Relaxed structures from a DFT study of interstitial Cu at the single Shockley stacking fault (4,2) on (0001) in SiC (P63mc)

They can include metastable forms and reference structures, such as a clean host or a free molecule. Learned potentials proposed many of the starting structures, and made any amorphous part.

A guest at one site (C144CuSi144, charge +1), relaxed in r2SCAN:
289
Lattice="9.2357 -5.3322 0 0 10.6644 0 -1.5393 -0.8887 30.214" pbc="T T T"
Si 4.619 -2.667 0.011
Si 7.697 -2.667 0.011
Si 0.001 -0.001 0.011
Si 3.079 -0.001 0.01
Si 6.158 -0.001 0.01
Si 1.54 2.665 0.01
Si 4.619 2.665 0.01
Si 7.697 2.665 0.01
Si 0.001 5.331 0.011
Si 3.079 5.331 0.01
Si 6.158 5.331 0.01
Si 1.54 7.998 0.011
C 4.619 -2.667 1.9
C 7.697 -2.667 1.9
C 0.001 -0.001 1.9
C 3.079 -0.001 1.9
C 6.158 -0.001 1.9
C 1.54 2.665 1.9
C 4.619 2.665 1.899
C 7.697 2.665 1.9
C 0.001 5.331 1.9
C 3.079 5.331 1.9
C 6.158 5.331 1.9
C 1.54 7.998 1.9
Si 6.158 -3.556 2.524
Si 1.54 -0.889 2.524
Si 4.619 -0.889 2.524
Si 7.697 -0.889 2.524
Si 0.001 1.777 2.524
Si 3.079 1.777 2.524
Si 6.158 1.777 2.524
Si 1.54 4.443 2.524
Si 4.619 4.443 2.524
Si 7.697 4.443 2.524
Si 0.001 7.109 2.524
Si 3.079 7.109 2.524
C 6.158 -3.556 4.41
C 1.54 -0.889 4.41
C 4.619 -0.889 4.41
C 7.697 -0.889 4.41
C 0.001 1.777 4.41
C 3.079 1.777 4.41
C 6.158 1.777 4.41
C 1.54 4.443 4.41
C 4.619 4.443 4.41
C 7.697 4.443 4.41
C 0.001 7.109 4.41
C 3.079 7.109 4.41
Si 7.697 -4.444 5.034
Si 3.079 -1.778 5.034
Si 6.158 -1.778 5.034
Si 1.54 0.888 5.034
Si 4.619 0.888 5.034
Si 7.697 0.888 5.034
Si 0.001 3.554 5.034
Si 3.079 3.554 5.034
Si 6.158 3.554 5.034
Si 1.54 6.22 5.034
Si 4.619 6.22 5.034
Si 0.001 8.886 5.034
C 7.697 -4.444 6.922
C 3.079 -1.778 6.922
C 6.158 -1.778 6.922
C 1.54 0.888 6.922
C 4.619 0.888 6.922
C 7.697 0.888 6.922
C 0.001 3.554 6.922
C 3.079 3.554 6.922
C 6.158 3.554 6.922
C 1.54 6.22 6.922
C 4.619 6.22 6.922
C 0.001 8.886 6.922
Si 4.619 -2.667 7.549
Si 7.697 -2.667 7.549
Si 0.001 -0.001 7.549
Si 3.079 -0.001 7.548
Si 6.158 -0.001 7.549
Si 1.54 2.665 7.548
Si 4.618 2.665 7.548
Si 7.697 2.665 7.549
Si 0.001 5.332 7.549
Si 3.079 5.332 7.549
Si 6.158 5.331 7.549
Si 1.54 7.998 7.549
C 4.619 -2.666 9.444
C 7.697 -2.667 9.444
C 0 -0.001 9.444
C 3.079 0 9.443
C 6.158 -0.001 9.444
C 1.54 2.665 9.443
C 4.618 2.665 9.443
C 7.697 2.665 9.444
C 0.001 5.331 9.444
C 3.079 5.332 9.444
C 6.157 5.331 9.444
C 1.54 7.998 9.444
Si 7.696 -4.445 10.062
Si 3.079 -1.777 10.061
Si 6.158 -1.779 10.062
Si 1.54 0.888 10.061
Si 4.619 0.888 10.061
Si 7.698 0.888 10.062
Si 0.001 3.554 10.061
Si 3.079 3.554 10.061
Si 6.157 3.554 10.061
Si 1.54 6.221 10.062
Si 4.619 6.221 10.062
Si 0 8.886 10.062
C 7.696 -4.445 11.955
C 3.079 -1.776 11.952
C 6.159 -1.779 11.955
C 1.54 0.888 11.954
C 4.619 0.888 11.954
C 7.698 0.887 11.955
C 0.003 3.553 11.952
C 3.079 3.554 11.954
C 6.156 3.553 11.952
C 1.54 6.222 11.955
C 4.618 6.222 11.955
C -0.001 8.886 11.955
Si 6.158 -3.556 12.576
Si 1.539 -0.89 12.571
Si 4.62 -0.89 12.571
Si 7.701 -0.892 12.572
Si 0 1.776 12.571
Si 3.079 1.777 12.571
Si 6.159 1.776 12.571
Si 1.54 4.444 12.571
Si 4.618 4.444 12.571
Si 7.693 4.441 12.572
Si 0.001 7.109 12.576
Si 3.079 7.113 12.572
C 6.158 -3.556 14.472
C 1.536 -0.89 14.467
C 4.623 -0.89 14.467
C 7.706 -0.894 14.465
C -0.002 1.773 14.467
C 3.079 1.777 14.468
C 6.16 1.773 14.467
C 1.542 4.446 14.467
C 4.617 4.446 14.467
C 7.689 4.438 14.465
C 0.001 7.109 14.472
C 3.079 7.119 14.465
Si 4.62 -2.665 15.091
Si 7.698 -2.67 15.091
Si -0.012 -0.008 15.072
Si 3.079 -0.005 15.075
Si 6.17 -0.008 15.072
Si 1.537 2.667 15.075
Si 4.622 2.667 15.075
Si 7.696 2.663 15.091
Si 0.003 5.332 15.091
Si 3.079 5.346 15.072
Si 6.155 5.332 15.091
Si 1.538 8 15.091
C 4.622 -2.661 16.988
C 7.7 -2.673 16.988
C -0.038 -0.023 16.965
C 3.079 -0.013 16.973
C 6.197 -0.023 16.965
C 1.529 2.672 16.973
C 4.63 2.672 16.973
C 7.694 2.659 16.988
C 0.007 5.332 16.988
C 6.151 5.332 16.988
C 3.079 5.376 16.965
C 1.536 8.003 16.988
Si 7.683 -4.446 17.621
Si 3.079 -1.785 17.616
Si 6.166 -1.79 17.621
Si 1.471 0.848 17.555
Si 4.687 0.848 17.555
Si 7.711 0.887 17.621
Si -0.005 3.558 17.616
Si 3.079 3.633 17.555
Si 6.164 3.558 17.616
Si 1.534 6.233 17.621
Si 4.624 6.233 17.621
Si -0.007 8.875 17.621
Cu 3.079 1.777 18.921
C 7.692 -4.444 19.518
C 3.079 -1.81 19.517
C 6.16 -1.783 19.518
C 1.475 0.851 19.542
C 4.683 0.851 19.542
C 7.703 0.888 19.518
C -0.027 3.57 19.517
C 3.079 3.629 19.542
C 6.185 3.57 19.517
C 1.537 6.225 19.518
C 4.622 6.225 19.518
C -0.002 8.881 19.518
Si 4.629 -2.674 20.153
Si 7.686 -2.672 20.153
Si 3.079 -0.104 20.22
Si -0.032 -0.02 20.163
Si 6.191 -0.02 20.163
Si 1.45 2.717 20.22
Si 4.708 2.717 20.22
Si 7.708 2.66 20.153
Si 0 5.344 20.153
Si 6.159 5.344 20.153
Si 3.079 5.37 20.163
Si 1.53 7.991 20.153
C 4.62 -2.666 22.038
C 7.697 -2.669 22.038
C -0.006 -0.004 22.044
C 6.164 -0.004 22.044
C 7.697 2.664 22.038
C 0.002 5.333 22.038
C 3.079 5.339 22.044
C 6.156 5.333 22.038
C 1.538 7.998 22.038
C 3.079 -0.01 22.066
C 1.532 2.67 22.066
C 4.626 2.67 22.066
Si 6.158 -3.556 22.68
Si 1.528 -0.896 22.69
Si 4.63 -0.896 22.69
Si 7.702 -0.893 22.682
Si -0.011 1.77 22.69
Si 3.079 1.777 22.684
Si 6.17 1.77 22.69
Si 7.692 4.44 22.682
Si 1.54 4.456 22.69
Si 4.619 4.456 22.69
Si 0.001 7.109 22.68
Si 3.079 7.115 22.682
C 6.158 -3.556 24.566
C 1.537 -0.89 24.571
C 4.621 -0.89 24.571
C 7.7 -0.891 24.568
C -0.002 1.775 24.571
C 3.079 1.777 24.566
C 6.16 1.775 24.571
C 1.541 4.446 24.571
C 4.618 4.446 24.571
C 7.695 4.441 24.568
C 0.001 7.109 24.566
C 3.079 7.112 24.568
Si 4.619 -2.668 25.201
Si 7.696 -2.667 25.201
Si -0.002 -0.002 25.202
Si 3.079 -0.002 25.199
Si 6.161 -0.002 25.202
Si 1.539 2.666 25.199
Si 4.62 2.666 25.199
Si 7.698 2.665 25.201
Si 0 5.333 25.201
Si 3.079 5.335 25.202
Si 6.158 5.333 25.201
Si 1.539 7.997 25.201
C 4.619 -2.667 27.08
C 7.697 -2.667 27.08
C 0 -0.001 27.081
C 3.079 -0.001 27.078
C 6.159 -0.001 27.081
C 1.54 2.665 27.078
C 4.619 2.665 27.078
C 7.698 2.665 27.08
C 0.001 5.332 27.08
C 3.079 5.332 27.081
C 6.158 5.332 27.08
C 1.54 7.997 27.08
Si 7.697 -4.444 27.711
Si 3.079 -1.778 27.71
Si 6.158 -1.778 27.711
Si 1.54 0.888 27.709
Si 4.619 0.888 27.709
Si 7.697 0.888 27.711
Si 0.001 3.554 27.71
Si 3.079 3.554 27.709
Si 6.158 3.554 27.71
Si 1.54 6.22 27.711
Si 4.619 6.22 27.711
Si 0.001 8.886 27.711
C 7.697 -4.444 29.592
C 3.079 -1.778 29.591
C 6.158 -1.778 29.592
C 1.54 0.888 29.591
C 4.619 0.888 29.591
C 7.697 0.888 29.592
C 0.001 3.554 29.591
C 3.079 3.554 29.591
C 6.158 3.554 29.591
C 1.54 6.22 29.592
C 4.619 6.22 29.592
C 0.001 8.886 29.592

A guest at one site (C144CuSi144, charge +1), relaxed in r2SCAN:
289
Lattice="9.2357 -5.3322 0 0 10.6644 0 -1.5393 -0.8887 30.214" pbc="T T T"
Si 6.171 -0.001 -0.002
Si 9.23 0.013 -0.002
Si 7.689 2.655 -0.002
Si 3.085 5.345 -0.002
Si 6.143 5.331 -0.002
Si 4.626 7.987 -0.002
Cu 1.54 0.889 1.302
C 4.621 -2.671 1.896
C 7.669 -2.65 1.895
C -0.065 -0.037 1.92
C 3.144 -0.037 1.92
C 6.163 0.001 1.896
C 1.54 2.741 1.92
C 4.645 2.682 1.895
C 7.694 2.661 1.896
C -0.003 5.337 1.896
C 3.082 5.337 1.896
C 6.152 5.333 1.896
C 1.54 7.967 1.895
Si 6.146 -3.56 2.531
Si 4.652 -0.908 2.541
Si 7.696 -0.876 2.531
Si 6.168 1.772 2.531
Si 7.663 4.424 2.541
Si 1.54 4.482 2.541
Si 4.619 4.456 2.531
Si -0.01 7.103 2.531
Si 3.089 7.103 2.531
Si 1.54 -0.992 2.598
Si -0.09 1.83 2.598
Si 3.169 1.83 2.598
C 6.157 -3.556 4.416
C 1.54 -0.897 4.445
C 4.625 -0.892 4.422
C 7.698 -0.887 4.416
C -0.007 1.782 4.445
C 3.086 1.782 4.445
C 6.158 1.776 4.416
C 4.617 4.445 4.416
C 7.69 4.44 4.422
C 1.54 4.451 4.422
C -0.002 7.111 4.416
C 3.081 7.111 4.416
Si 7.685 -4.45 5.064
Si 3.091 -1.784 5.064
Si 6.163 -1.78 5.055
Si 1.54 0.889 5.058
Si 4.63 0.882 5.064
Si 7.697 0.889 5.053
Si 0 3.569 5.064
Si 3.079 3.569 5.064
Si 6.152 3.552 5.055
Si 1.54 6.227 5.055
Si 4.618 6.221 5.053
Si -0.011 8.88 5.064
C 7.694 -4.445 6.939
C 3.082 -1.778 6.939
C 6.16 -1.778 6.935
C 1.54 0.889 6.934
C 4.621 0.887 6.939
C 7.697 0.889 6.934
C 0 3.558 6.939
C 3.079 3.558 6.939
C 6.155 3.554 6.935
C 1.54 6.224 6.935
C 4.618 6.221 6.934
C -0.003 8.886 6.939
Si 4.621 -2.667 7.574
Si 7.697 -2.666 7.574
Si -0.001 -0.001 7.573
Si 3.08 -0.001 7.573
Si 6.16 -0.001 7.574
Si 1.54 2.668 7.573
Si 4.618 2.666 7.574
Si 7.694 2.665 7.574
Si 0.001 5.336 7.574
Si 3.079 5.336 7.574
Si 6.155 5.331 7.574
Si 1.54 7.999 7.574
C 4.619 -2.666 9.459
C 7.697 -2.666 9.459
C 0 0 9.459
C 3.079 0 9.459
C 6.158 0 9.459
C 1.54 2.666 9.459
C 4.618 2.666 9.459
C 7.696 2.666 9.459
C 0 5.334 9.459
C 3.079 5.334 9.459
C 6.157 5.332 9.459
C 1.54 7.999 9.459
Si 7.696 -4.443 10.088
Si 3.079 -1.777 10.088
Si 6.158 -1.777 10.088
Si 1.539 0.889 10.088
Si 4.618 0.889 10.088
Si 7.697 0.889 10.089
Si 0 3.556 10.088
Si 3.079 3.556 10.088
Si 6.157 3.555 10.088
Si 1.54 6.222 10.088
Si 4.618 6.221 10.089
Si 0 8.887 10.088
C 7.697 -4.443 11.969
C 3.079 -1.777 11.969
C 6.158 -1.777 11.97
C 1.54 0.889 11.969
C 4.618 0.889 11.969
C 7.697 0.889 11.97
C 0 3.555 11.969
C 3.079 3.555 11.969
C 6.157 3.555 11.97
C 1.54 6.222 11.97
C 4.618 6.221 11.97
C 0 8.887 11.969
Si 6.157 -3.555 12.598
Si 1.539 -0.888 12.598
Si 4.618 -0.888 12.598
Si 7.697 -0.888 12.598
Si 0 1.778 12.598
Si 3.079 1.778 12.598
Si 6.157 1.778 12.598
Si 1.54 4.444 12.598
Si 4.618 4.444 12.598
Si 7.696 4.444 12.598
Si 0 7.11 12.598
Si 3.079 7.11 12.598
C 6.157 -3.555 14.483
C 1.539 -0.888 14.482
C 4.618 -0.888 14.483
C 7.697 -0.888 14.483
C 0 1.778 14.482
C 3.079 1.778 14.482
C 6.157 1.778 14.483
C 1.54 4.444 14.483
C 4.618 4.444 14.483
C 7.697 4.444 14.483
C 0 7.11 14.483
C 3.079 7.11 14.483
Si 4.618 -2.666 15.108
Si 7.697 -2.666 15.108
Si 0 0 15.108
Si 3.079 0 15.108
Si 6.157 0 15.108
Si 1.539 2.666 15.108
Si 4.618 2.666 15.108
Si 7.697 2.666 15.108
Si 0 5.333 15.108
Si 3.079 5.333 15.108
Si 6.157 5.332 15.108
Si 1.539 7.999 15.108
C 4.618 -2.666 16.994
C 7.697 -2.666 16.994
C 0 0 16.994
C 3.079 0 16.994
C 6.157 0 16.994
C 1.54 2.666 16.994
C 4.618 2.666 16.994
C 7.697 2.666 16.994
C 0 5.333 16.994
C 3.079 5.333 16.994
C 6.157 5.333 16.994
C 1.54 7.999 16.994
Si 7.697 -4.443 17.623
Si 3.079 -1.777 17.623
Si 6.157 -1.777 17.623
Si 1.54 0.889 17.623
Si 4.618 0.889 17.623
Si 7.697 0.889 17.623
Si 0 3.555 17.623
Si 3.079 3.555 17.623
Si 6.157 3.555 17.623
Si 1.539 6.221 17.623
Si 4.618 6.221 17.623
Si 0 8.887 17.623
C 7.697 -4.443 19.517
C 3.079 -1.777 19.516
C 6.157 -1.777 19.516
C 1.54 0.889 19.517
C 4.618 0.889 19.516
C 7.697 0.889 19.516
C 0 3.555 19.516
C 3.079 3.555 19.516
C 6.157 3.555 19.516
C 1.54 6.221 19.516
C 4.618 6.221 19.516
C 0 8.887 19.517
Si 4.618 -2.666 20.136
Si 7.697 -2.666 20.136
Si 0 0 20.136
Si 3.079 0 20.136
Si 6.157 0 20.136
Si 1.539 2.667 20.136
Si 4.618 2.666 20.136
Si 7.696 2.666 20.136
Si 0 5.333 20.136
Si 3.079 5.333 20.136
Si 6.157 5.332 20.136
Si 1.54 7.999 20.136
C 4.618 -2.666 22.026
C 7.697 -2.665 22.026
C 0 0 22.026
C 3.079 0 22.026
C 6.157 0 22.026
C 1.539 2.667 22.026
C 4.618 2.666 22.026
C 7.696 2.666 22.026
C 0 5.333 22.026
C 3.079 5.332 22.026
C 6.157 5.332 22.026
C 1.54 7.999 22.026
Si 6.158 -3.555 22.65
Si 3.078 1.777 22.65
Si 0 7.111 22.65
Si 1.54 -0.889 22.651
Si 4.619 -0.889 22.651
Si 7.697 -0.888 22.651
Si 0 1.778 22.651
Si 6.157 1.777 22.651
Si 1.54 4.444 22.651
Si 4.617 4.444 22.651
Si 7.696 4.444 22.651
Si 3.079 7.109 22.651
C 6.159 -3.556 24.547
C 1.54 -0.889 24.548
C 4.619 -0.889 24.549
C 7.697 -0.887 24.549
C 0 1.778 24.548
C 3.077 1.777 24.547
C 6.156 1.777 24.549
C 1.539 4.445 24.549
C 4.617 4.443 24.549
C 7.696 4.444 24.548
C 0 7.112 24.547
C 3.08 7.109 24.549
Si 4.622 -2.668 25.163
Si 7.697 -2.664 25.163
Si 0 0 25.163
Si 3.08 -0.001 25.163
Si 6.157 0 25.168
Si 1.539 2.668 25.163
Si 4.614 2.664 25.163
Si 7.695 2.666 25.163
Si 0 5.337 25.163
Si 3.079 5.332 25.168
Si 6.156 5.332 25.163
Si 1.541 7.998 25.163
C 4.627 -2.671 27.056
C 7.698 -2.662 27.058
C 0 0 27.059
C 3.081 -0.003 27.058
C 6.157 0 27.063
C 1.538 2.67 27.058
C 4.61 2.661 27.056
C 7.693 2.666 27.058
C 0 5.342 27.056
C 3.079 5.332 27.063
C 6.155 5.329 27.058
C 1.544 7.998 27.058
Si 7.693 -4.441 27.667
Si 3.091 -1.784 27.663
Si 6.16 -1.777 27.682
Si 1.543 0.891 27.667
Si 4.617 0.886 27.682
Si 7.695 0.891 27.682
Si 6.145 3.548 27.664
Si 0 3.569 27.663
Si 3.076 3.556 27.682
Si 1.541 6.223 27.682
Si 4.619 6.219 27.682
Si 0 8.883 27.667
C 7.686 -4.437 29.565
C 3.117 -1.799 29.556
C 6.164 -1.777 29.58
C 1.551 0.895 29.565
C 4.615 0.883 29.58
C 7.693 0.894 29.58
C 6.119 3.533 29.556
C 0 3.599 29.556
C 3.072 3.556 29.58
C 1.543 6.227 29.58
C 4.621 6.215 29.58
C 0 8.875 29.565
Si 1.608 -0.928 30.147
Si 0 1.856 30.147
Si 7.628 4.404 30.147
Si 6.151 -3.551 30.208
Si 3.085 1.781 30.208
Si 0 7.103 30.208

A guest at one site (C144CuSi144, charge +1), relaxed in r2SCAN:
289
Lattice="9.2357 -5.3322 0 0 10.6644 0 -1.5393 -0.8887 30.214" pbc="T T T"
Si 4.619 -2.666 0
Si 7.697 -2.666 0
Si 0.001 0 0.001
Si 3.079 0 0.001
Si 6.158 0 0
Si 1.54 2.666 0.001
Si 4.619 2.666 0
Si 7.697 2.666 0
Si 0.001 5.332 0
Si 3.079 5.332 0
Si 6.158 5.332 0
Si 1.54 7.998 0
C 4.619 -2.666 1.894
C 7.697 -2.666 1.894
C 0.001 0 1.894
C 3.079 0 1.894
C 6.158 0 1.894
C 1.54 2.666 1.894
C 4.619 2.666 1.894
C 7.697 2.666 1.894
C 0.001 5.332 1.894
C 3.079 5.332 1.894
C 6.158 5.332 1.894
C 1.54 7.998 1.894
Si 6.158 -3.555 2.513
Si 1.54 -0.889 2.514
Si 4.619 -0.889 2.514
Si 7.697 -0.889 2.513
Si 0.001 1.777 2.514
Si 3.079 1.777 2.514
Si 6.158 1.777 2.513
Si 1.54 4.443 2.514
Si 4.619 4.443 2.513
Si 7.697 4.443 2.514
Si 0.001 7.109 2.513
Si 3.079 7.109 2.513
C 6.158 -3.555 4.403
C 1.54 -0.889 4.404
C 4.619 -0.889 4.404
C 7.697 -0.889 4.403
C 0.001 1.777 4.404
C 3.08 1.777 4.404
C 6.158 1.777 4.403
C 1.54 4.443 4.404
C 4.619 4.443 4.403
C 7.697 4.443 4.404
C 0.001 7.109 4.403
C 3.079 7.109 4.403
Si 7.696 -4.444 5.023
Si 3.08 -1.779 5.023
Si 6.158 -1.778 5.023
Si 1.54 0.888 5.023
Si 4.62 0.889 5.023
Si 7.697 0.888 5.023
Si 0 3.555 5.023
Si 3.08 3.555 5.023
Si 6.158 3.554 5.023
Si 1.54 6.221 5.023
Si 4.619 6.221 5.023
Si 0.001 8.886 5.023
C 7.695 -4.444 6.915
C 3.08 -1.78 6.915
C 6.159 -1.778 6.915
C 1.54 0.888 6.917
C 4.621 0.888 6.915
C 7.697 0.888 6.915
C 0 3.556 6.915
C 3.081 3.556 6.915
C 6.157 3.554 6.915
C 1.54 6.221 6.915
C 4.619 6.221 6.915
C 0 8.885 6.915
Si 4.621 -2.668 7.538
Si 7.697 -2.666 7.539
Si -0.002 -0.002 7.534
Si 3.083 -0.002 7.534
Si 6.16 -0.002 7.538
Si 1.54 2.67 7.534
Si 4.619 2.666 7.539
Si 7.695 2.664 7.538
Si 0.001 5.335 7.538
Si 3.079 5.335 7.538
Si 6.156 5.33 7.538
Si 1.54 7.998 7.539
C 4.624 -2.669 9.438
C 7.698 -2.667 9.441
C -0.004 -0.003 9.432
C 3.085 -0.003 9.432
C 6.163 -0.003 9.438
C 1.54 2.672 9.432
C 4.618 2.665 9.441
C 7.692 2.663 9.438
C 0.001 5.338 9.438
C 3.079 5.338 9.438
C 6.153 5.329 9.438
C 1.54 7.999 9.441
Si 7.689 -4.448 10.046
Si 3.087 -1.783 10.046
Si 1.54 0.888 10.018
Si 4.627 0.884 10.046
Si 0 3.563 10.046
Si 3.08 3.563 10.046
Si -0.006 8.882 10.046
Si 6.159 -1.779 10.061
Si 7.697 0.888 10.06
Si 6.157 3.554 10.061
Si 1.54 6.222 10.061
Si 4.619 6.221 10.06
C 7.671 -4.452 11.944
C 3.1 -1.797 11.944
C 1.54 0.888 11.875
C 4.645 0.881 11.944
C -0.006 3.581 11.944
C 3.086 3.581 11.944
C -0.019 8.868 11.944
C 6.158 -1.778 11.958
C 7.697 0.888 11.956
C 6.158 3.554 11.958
C 1.54 6.221 11.958
C 4.619 6.221 11.956
Si 1.54 -0.987 12.514
Si -0.084 1.826 12.514
Si 3.164 1.826 12.514
Si 6.143 -3.552 12.588
Si 4.624 -0.892 12.585
Si 7.687 -0.878 12.588
Si 6.173 1.78 12.588
Si 1.54 4.449 12.585
Si 7.692 4.44 12.585
Si 4.629 4.454 12.588
Si -0.003 7.095 12.588
Si 3.084 7.095 12.588
Cu 1.54 0.888 13.842
C 6.153 -3.556 14.48
C 1.54 -0.962 14.51
C 4.643 -0.903 14.478
C 7.695 -0.884 14.48
C -0.063 1.814 14.51
C 3.143 1.814 14.51
C 6.163 1.776 14.48
C 4.621 4.448 14.48
C 7.673 4.429 14.478
C 1.54 4.471 14.478
C -0.003 7.105 14.48
C 3.083 7.105 14.48
Si 4.619 -2.678 15.117
Si 7.666 -2.649 15.127
Si 6.169 0.005 15.117
Si 4.65 2.684 15.127
Si 7.696 2.654 15.117
Si -0.009 5.338 15.117
Si 3.089 5.338 15.117
Si 6.147 5.337 15.117
Si 1.54 7.962 15.127
Si -0.082 -0.048 15.184
Si 3.163 -0.048 15.184
Si 1.54 2.762 15.184
C 4.617 -2.667 17.001
C 7.69 -2.662 17.008
C -0.006 -0.004 17.031
C 3.086 -0.004 17.031
C 6.158 0.001 17.001
C 1.54 2.673 17.031
C 4.626 2.67 17.008
C 7.699 2.665 17.001
C 0 5.331 17.001
C 3.081 5.331 17.001
C 6.158 5.334 17.001
C 1.54 7.99 17.008
Si 6.153 -1.775 17.646
Si 1.54 0.888 17.649
Si 7.697 0.888 17.642
Si 6.163 3.558 17.646
Si 1.54 6.214 17.646
Si 4.619 6.221 17.642
Si 7.686 -4.437 17.653
Si 3.079 -1.791 17.653
Si 4.63 0.895 17.653
Si -0.011 3.561 17.653
Si 3.091 3.561 17.653
Si 0.001 8.873 17.653
C 7.695 -4.442 19.535
C 3.079 -1.781 19.535
C 6.155 -1.776 19.531
C 1.54 0.888 19.531
C 4.621 0.89 19.535
C 7.697 0.888 19.529
C -0.002 3.555 19.535
C 3.082 3.555 19.535
C 6.161 3.556 19.531
C 1.54 6.217 19.531
C 4.619 6.221 19.529
C 0.002 8.884 19.535
Si 4.619 -2.668 20.163
Si 7.694 -2.665 20.164
Si 0 -0.001 20.162
Si 3.081 -0.001 20.162
Si 6.159 0 20.163
Si 1.54 2.667 20.162
Si 4.622 2.667 20.164
Si 7.697 2.665 20.163
Si 0 5.333 20.163
Si 3.08 5.333 20.163
Si 6.157 5.332 20.163
Si 1.54 7.995 20.164
C 4.619 -2.667 22.042
C 7.696 -2.666 22.043
C 0.001 0 22.041
C 3.08 0 22.041
C 6.158 0 22.042
C 1.54 2.666 22.041
C 4.62 2.666 22.043
C 7.697 2.665 22.042
C 0 5.332 22.042
C 3.08 5.332 22.042
C 6.157 5.332 22.042
C 1.54 7.997 22.043
Si 6.158 -3.555 22.678
Si 1.54 -0.889 22.676
Si 4.619 -0.889 22.677
Si 7.697 -0.889 22.678
Si 0.001 1.777 22.676
Si 3.08 1.777 22.676
Si 6.158 1.777 22.678
Si 1.54 4.444 22.677
Si 4.619 4.443 22.678
Si 7.697 4.443 22.677
Si 0.001 7.109 22.678
Si 3.08 7.109 22.678
C 6.158 -3.555 24.565
C 1.54 -0.889 24.564
C 4.619 -0.889 24.564
C 7.697 -0.889 24.565
C 0.001 1.777 24.564
C 3.079 1.777 24.564
C 6.158 1.777 24.565
C 1.54 4.443 24.564
C 4.619 4.443 24.565
C 7.697 4.443 24.564
C 0.001 7.109 24.565
C 3.079 7.109 24.565
Si 4.619 -2.666 25.191
Si 7.697 -2.667 25.191
Si 0.001 0 25.19
Si 3.079 0 25.19
Si 6.158 0 25.191
Si 1.54 2.666 25.19
Si 4.619 2.666 25.191
Si 7.697 2.666 25.191
Si 0.001 5.332 25.191
Si 3.079 5.332 25.191
Si 6.158 5.332 25.191
Si 1.54 7.998 25.191
C 4.619 -2.666 27.075
C 7.697 -2.667 27.075
C 0.001 0 27.074
C 3.079 0 27.074
C 6.158 0 27.075
C 1.54 2.666 27.074
C 4.619 2.666 27.075
C 7.697 2.666 27.075
C 0.001 5.332 27.075
C 3.079 5.332 27.075
C 6.158 5.332 27.075
C 1.54 7.998 27.075
Si 7.697 -4.444 27.7
Si 3.079 -1.778 27.7
Si 6.158 -1.778 27.7
Si 1.54 0.888 27.7
Si 4.619 0.888 27.7
Si 7.697 0.888 27.7
Si 0.001 3.554 27.7
Si 3.079 3.554 27.7
Si 6.158 3.554 27.7
Si 1.54 6.221 27.7
Si 4.619 6.221 27.7
Si 0.001 8.887 27.7
C 7.697 -4.444 29.586
C 3.079 -1.778 29.586
C 6.158 -1.778 29.586
C 1.54 0.888 29.586
C 4.619 0.888 29.586
C 7.697 0.888 29.586
C 0.001 3.554 29.586
C 3.079 3.554 29.586
C 6.158 3.554 29.586
C 1.54 6.221 29.586
C 4.619 6.221 29.586
C 0.001 8.887 29.586
